Relaxed structures: C2/m NbSb2(001) on Pm-3m SrMg(111)

5 cells of NbSb2(001) on 3 of SrMg(111), with [1-50] along [1-21]; the film is strained by −0.2% and −3.1% in the plane and +1.2% along its normal. The learned potential PET-MAD placed the film on the substrate, for up to three pairs of terminations. DFT then relaxed up to 6 Å on each side of the interface, with the rest of the substrate held and the rest of the film rigid, and the same atoms of each slab alone.

The interface (15 Mg, 20 Nb, 40 Sb and 15 Sr atoms), relaxed in r2SCAN+rVV10:
90
Lattice="0 10.2366 0 -8.8652 -5.1183 0 0 0 40.32" pbc="T T F"
Mg -5.903 -0.001 7.395
Mg -8.858 5.118 7.395
Mg -2.948 5.118 7.395
Sr -8.858 -1.709 8.23
Sr -5.903 3.409 8.23
Sr -2.948 8.528 8.23
Mg -8.858 1.701 9.246
Mg -2.948 1.701 9.246
Mg -5.903 6.819 9.246
Sr -5.908 -0.001 10.685
Sr -8.863 5.117 10.685
Sr -2.953 5.117 10.685
Mg -8.86 -1.705 11.829
Mg -5.905 3.413 11.829
Mg -2.95 8.531 11.829
Sr -8.858 1.705 12.834
Sr -2.942 1.719 12.834
Sr -5.91 -3.411 12.998
Mg -0.203 -0.113 14.406
Mg -5.915 0.237 14.356
Mg -2.772 5.011 14.358
Sr -3.131 -1.771 15.27
Sr -8.692 -1.811 15.481
Sr -5.935 3.634 15.498
Mg -2.996 1.672 16.165
Mg -0.097 6.842 16.168
Mg -5.705 -3.263 17.078
Sr -5.976 0.199 18.094
Sr -2.827 4.996 18.086
Sr -0.535 -0.29 18.368
Sb -7.961 -2.401 18.646
Sb -3.318 -1.889 18.558
Sb -6.073 4.602 18.653
Sb -3.364 1.957 18.986
Sb -0.004 6.387 18.988
Nb -7.165 -4.103 20.811
Nb -5.295 3.069 20.836
Nb -0.015 4.163 20.843
Nb -3.55 -0.074 20.875
Nb -1.864 7.243 20.873
Sb -6.346 0.431 21.445
Sb -1.039 1.451 21.448
Sb -8.154 3.539 21.443
Sb -2.827 4.57 21.441
Sb -4.676 -2.666 21.465
Sb -7.423 -2.195 23.026
Sb -5.641 4.957 23.022
Sb -2.085 -1.169 23.079
Sb -3.86 1.881 23.053
Sb -0.332 6.006 23.056
Nb -4.884 -0.746 23.638
Nb -6.662 2.319 23.618
Nb -1.353 3.36 23.617
Nb -3.117 6.432 23.634
Nb -8.417 -4.828 23.653
Sb -4.795 -2.748 25.656
Sb -6.568 0.323 25.656
Sb -1.249 1.347 25.656
Sb -8.341 3.394 25.656
Sb -3.022 4.418 25.656
Sb -7.174 -4.081 26.154
Sb -3.628 0.013 26.154
Sb -5.401 3.084 26.154
Sb -0.082 4.108 26.154
Sb -1.855 7.179 26.154
Nb -8.857 -3.015 28.155
Nb -3.538 -1.991 28.155
Nb -5.311 1.08 28.155
Nb -7.084 4.151 28.155
Nb -1.765 5.174 28.155
Sb -6.358 -1.57 28.723
Sb -1.039 -0.547 28.723
Sb -8.131 1.501 28.723
Sb -2.812 2.524 28.723
Sb -4.585 5.595 28.723
Sb -7.406 -4.226 30.44
Sb -3.86 -0.131 30.44
Sb -5.633 2.94 30.44
Sb -0.314 3.963 30.44
Sb -2.087 7.034 30.44
Nb -4.922 -2.791 30.912
Nb -6.695 0.28 30.912
Nb -1.376 1.304 30.912
Nb -8.468 3.351 30.912
Nb -3.149 4.375 30.912
Sb -6.268 -1.5 32.978
Sb -0.949 -0.476 32.978
Sb -8.041 1.571 32.978
Sb -2.722 2.595 32.978
Sb -4.495 5.666 32.978

The strained slab of C2/m NbSb2(001) alone (20 Nb and 40 Sb atoms), relaxed in r2SCAN+rVV10:
60
Lattice="0 10.2366 0 -8.8652 -5.1183 0 0 0 28" pbc="T T F"
Sb -5.095 1.447 6.964
Sb -3.059 8.305 6.963
Sb -6.968 -1.963 7.104
Sb -8.716 1.061 7.093
Sb -5.235 5.233 7.09
Nb -7.097 -4.074 8.946
Nb -3.625 -0.002 8.928
Nb -0.007 4.116 8.949
Nb -5.372 3.195 9.005
Nb -1.722 7.1 8.978
Sb -1.09 1.456 9.396
Sb -4.642 -2.671 9.479
Sb -6.443 0.431 9.486
Sb -8.167 3.55 9.465
Sb -2.809 4.515 9.468
Sb -7.411 -2.2 11.139
Sb -2.086 -1.187 11.113
Sb -3.869 1.915 11.122
Sb -5.664 5.011 11.192
Sb -0.301 5.951 11.185
Nb -8.464 -4.832 11.704
Nb -4.863 -0.724 11.658
Nb -6.67 2.357 11.673
Nb -1.349 3.33 11.708
Nb -3.099 6.414 11.678
Sb -4.793 -2.746 13.712
Sb -6.566 0.325 13.712
Sb -1.247 1.349 13.712
Sb -8.339 3.396 13.712
Sb -3.02 4.42 13.712
Sb -7.171 -4.079 14.21
Sb -3.625 0.016 14.21
Sb -5.398 3.086 14.21
Sb -0.079 4.11 14.21
Sb -1.852 7.181 14.21
Nb -8.854 -3.013 16.211
Nb -3.535 -1.989 16.211
Nb -5.308 1.082 16.211
Nb -7.081 4.153 16.211
Nb -1.762 5.176 16.211
Sb -6.355 -1.568 16.779
Sb -1.036 -0.544 16.779
Sb -8.128 1.503 16.779
Sb -2.809 2.527 16.779
Sb -4.582 5.598 16.779
Sb -7.404 -4.224 18.496
Sb -3.857 -0.129 18.496
Sb -5.63 2.942 18.496
Sb -0.311 3.966 18.496
Sb -2.084 7.037 18.496
Nb -4.92 -2.789 18.968
Nb -6.693 0.282 18.968
Nb -1.373 1.306 18.968
Nb -8.466 3.353 18.968
Nb -3.147 4.377 18.968
Sb -6.265 -1.498 21.035
Sb -0.946 -0.474 21.035
Sb -8.039 1.573 21.035
Sb -2.719 2.597 21.035
Sb -4.492 5.668 21.035

The interface (15 Mg, 20 Nb, 40 Sb and 15 Sr atoms), relaxed in r2SCAN+rVV10:
90
Lattice="0 10.2366 0 -8.8652 -5.1183 0 0 0 38.4" pbc="T T F"
Sr -8.864 1.704 6.613
Sr -2.954 1.704 6.613
Sr -5.909 6.822 6.613
Mg -5.905 -0.002 7.981
Mg -8.86 5.117 7.981
Mg -2.95 5.117 7.981
Sr -8.862 -1.71 9.01
Sr -5.907 3.409 9.01
Sr -2.951 8.527 9.01
Mg -8.86 1.704 10.158
Mg -2.95 1.704 10.158
Mg -5.905 6.823 10.158
Sr -5.91 -0.002 11.46
Sr -2.955 5.116 11.46
Sr 0 10.234 11.46
Mg -0.05 3.475 12.646
Mg -2.939 8.453 12.648
Mg -5.859 3.45 12.737
Sr -6.009 -3.374 13.901
Sr -2.972 1.609 13.896
Sr -8.819 1.734 13.93
Mg -2.99 5.109 14.68
Mg -5.921 -0.049 14.937
Mg -0.047 0.026 14.941
Sr -0.167 3.477 16.1
Sr -2.987 8.37 16.11
Sr -5.98 3.383 16.326
Sb -5.827 -2.369 17.328
Sb -2.029 1.278 17.327
Sb -7.381 0.677 17.514
Sb -3.527 4.81 17.453
Sb -0.155 8.649 17.521
Mg -7.704 -4.31 17.75
Mg -4.645 0.616 17.752
Mg -1.297 6.089 17.949
Nb -3.125 2.934 19.59
Nb -4.947 6.094 19.595
Nb -6.719 -1.106 19.699
Nb -1.379 -0.117 19.7
Nb -8.421 1.981 19.856
Sb -5.882 3.45 20.129
Sb -0.594 4.421 20.265
Sb -2.397 7.543 20.264
Sb -7.712 -3.742 20.39
Sb -4.161 0.343 20.392
Sb -3.428 4.867 21.781
Sb -5.194 -2.313 21.864
Sb -6.953 0.774 21.936
Sb -1.666 1.814 21.862
Sb -8.739 3.863 21.935
Nb -7.992 -1.848 22.489
Nb -2.663 -0.844 22.488
Nb -4.455 2.266 22.459
Nb -6.198 5.279 22.458
Nb -0.913 6.322 22.464
Sb -7.904 -3.87 24.494
Sb -4.357 0.225 24.494
Sb -6.131 3.296 24.494
Sb -0.811 4.319 24.494
Sb -2.584 7.391 24.494
Sb -6.736 -1.109 24.992
Sb -1.417 -0.085 24.992
Sb -8.509 1.962 24.992
Sb -3.19 2.986 24.992
Sb -4.963 6.057 24.992
Nb -6.646 -3.113 26.993
Nb -8.419 -0.043 26.993
Nb -3.1 0.981 26.993
Nb -4.873 4.052 26.993
Nb -1.327 8.147 26.993
Sb -4.147 -1.669 27.562
Sb -5.92 1.402 27.562
Sb -0.601 2.426 27.562
Sb -7.693 4.473 27.562
Sb -2.374 5.497 27.562
Sb -6.968 -1.253 29.278
Sb -1.649 -0.23 29.278
Sb -8.742 1.818 29.278
Sb -3.422 2.841 29.278
Sb -5.195 5.912 29.278
Nb -8.031 -3.913 29.751
Nb -4.484 0.182 29.751
Nb -6.258 3.253 29.751
Nb -0.938 4.276 29.751
Nb -2.712 7.347 29.751
Sb -4.057 -1.598 31.817
Sb -5.83 1.473 31.817
Sb -0.511 2.496 31.817
Sb -7.603 4.544 31.817
Sb -2.284 5.567 31.817

The interface (15 Mg, 20 Nb, 40 Sb and 15 Sr atoms), relaxed in r2SCAN+rVV10:
90
Lattice="0 10.2366 0 -8.8652 -5.1183 0 0 0 38.4" pbc="T T F"
Sr -8.864 1.704 6.817
Sr -2.954 1.704 6.817
Sr -5.909 6.822 6.817
Mg -5.905 -0.002 8.185
Mg -8.86 5.117 8.185
Mg -2.95 5.117 8.185
Sr -8.862 -1.71 9.214
Sr -5.907 3.409 9.214
Sr -2.951 8.527 9.214
Mg -8.86 1.704 10.362
Mg -2.95 1.704 10.362
Mg -5.905 6.823 10.362
Sr -5.91 -0.002 11.665
Sr -2.955 5.116 11.665
Sr 0 10.234 11.665
Mg -5.896 3.431 12.571
Mg -0.014 3.409 12.743
Mg -2.989 -1.691 12.767
Sr -2.908 1.731 13.928
Sr -5.87 6.831 13.938
Sr -0.102 6.771 13.883
Mg -2.924 5.128 15.638
Mg -5.759 -0.093 16.011
Sr -6.292 3.152 15.971
Mg -8.83 -4.959 16.117
Sr -8.623 -1.673 16.4
Sr -2.784 -1.475 16.455
Mg -3.431 2.396 17.291
Mg -5.497 5.987 17.299
Mg -0.189 6.68 17.368
Nb -6.458 0.864 18.805
Nb -8.329 4.103 18.841
Nb -2.961 5.054 18.757
Nb -4.833 -2.054 19.003
Nb -1.191 1.872 18.98
Sb -5.534 3.56 19.213
Sb -7.313 -3.543 19.345
Sb -3.709 0.466 19.348
Sb -0.21 4.551 19.362
Sb -2.022 7.677 19.373
Sb -8.027 2.113 20.934
Sb -2.736 3.161 20.988
Sb -4.481 6.179 20.991
Sb -6.295 -0.926 21.08
Sb -0.936 0.034 21.075
Nb -5.247 1.687 21.546
Nb -7.011 4.745 21.539
Nb -8.799 -2.437 21.566
Nb -3.49 -1.394 21.567
Nb -1.702 5.767 21.566
Sb -7.087 -3.495 23.594
Sb -8.86 -0.424 23.594
Sb -3.541 0.599 23.594
Sb -5.314 3.67 23.594
Sb -1.768 7.765 23.594
Sb -4.743 -2.102 24.091
Sb -6.516 0.969 24.091
Sb -1.197 1.993 24.091
Sb -8.289 4.04 24.091
Sb -2.97 5.064 24.091
Nb -8.389 -4.215 26.103
Nb -4.843 -0.121 26.103
Nb -6.616 2.95 26.103
Nb -1.297 3.974 26.103
Nb -3.07 7.045 26.103
Sb -7.362 -1.587 26.702
Sb -2.043 -0.563 26.702
Sb -3.816 2.508 26.702
Sb -5.589 5.579 26.702
Sb -0.27 6.603 26.702
Sb -4.515 -1.983 28.337
Sb -6.288 1.088 28.337
Sb -0.969 2.112 28.337
Sb -8.061 4.159 28.337
Sb -2.741 5.183 28.337
Nb -7.03 -3.436 28.912
Nb -8.803 -0.365 28.912
Nb -3.484 0.659 28.912
Nb -5.257 3.73 28.912
Nb -1.711 7.824 28.912
Sb -7.03 -1.385 30.895
Sb -1.711 -0.361 30.895
Sb -8.803 1.686 30.895
Sb -3.484 2.71 30.895
Sb -5.257 5.781 30.895
Sb -8.047 -4.025 31.623
Sb -4.501 0.07 31.623
Sb -6.274 3.141 31.623
Sb -0.955 4.164 31.623
Sb -2.728 7.235 31.623

The strained slab of C2/m NbSb2(001) alone (20 Nb and 40 Sb atoms), relaxed in r2SCAN+rVV10:
60
Lattice="0 10.2366 0 -8.8652 -5.1183 0 0 0 25.6" pbc="T T F"
Sb -7.128 -3.504 6.481
Sb -3.582 0.59 6.481
Sb -5.355 3.661 6.481
Sb -0.036 4.685 6.481
Sb -1.809 7.756 6.481
Nb -4.575 -2.034 6.594
Nb -6.348 1.037 6.594
Nb -1.029 2.06 6.594
Nb -8.121 4.108 6.594
Nb -2.803 5.131 6.594
Sb -6.235 -0.944 8.537
Sb -0.916 0.079 8.537
Sb -8.008 2.127 8.537
Sb -2.689 3.15 8.537
Sb -4.462 6.221 8.537
Nb -8.737 -2.389 8.949
Nb -3.418 -1.365 8.949
Nb -5.191 1.705 8.949
Nb -6.964 4.777 8.949
Nb -1.645 5.8 8.949
Sb -7.05 -3.477 11.036
Sb -8.822 -0.406 11.036
Sb -3.503 0.618 11.036
Sb -5.276 3.689 11.036
Sb -1.73 7.784 11.036
Sb -4.705 -2.083 11.534
Sb -6.478 0.988 11.534
Sb -1.159 2.011 11.534
Sb -8.251 4.059 11.534
Sb -2.932 5.082 11.534
Nb -8.352 -4.197 13.545
Nb -4.806 -0.102 13.545
Nb -6.579 2.969 13.545
Nb -1.26 3.993 13.545
Nb -3.033 7.064 13.545
Sb -7.324 -1.568 14.144
Sb -2.005 -0.544 14.144
Sb -3.778 2.527 14.144
Sb -5.551 5.598 14.144
Sb -0.232 6.621 14.144
Sb -4.477 -1.964 15.78
Sb -6.25 1.107 15.78
Sb -0.931 2.131 15.78
Sb -8.023 4.178 15.78
Sb -2.704 5.202 15.78
Nb -6.993 -3.417 16.354
Nb -8.766 -0.346 16.354
Nb -3.447 0.677 16.354
Nb -5.22 3.748 16.354
Nb -1.674 7.843 16.354
Sb -6.993 -1.366 18.337
Sb -1.674 -0.343 18.337
Sb -8.766 1.705 18.337
Sb -3.447 2.728 18.337
Sb -5.22 5.8 18.337
Sb -8.01 -4.006 19.065
Sb -4.464 0.088 19.065
Sb -6.237 3.159 19.065
Sb -0.918 4.183 19.065
Sb -2.691 7.254 19.065
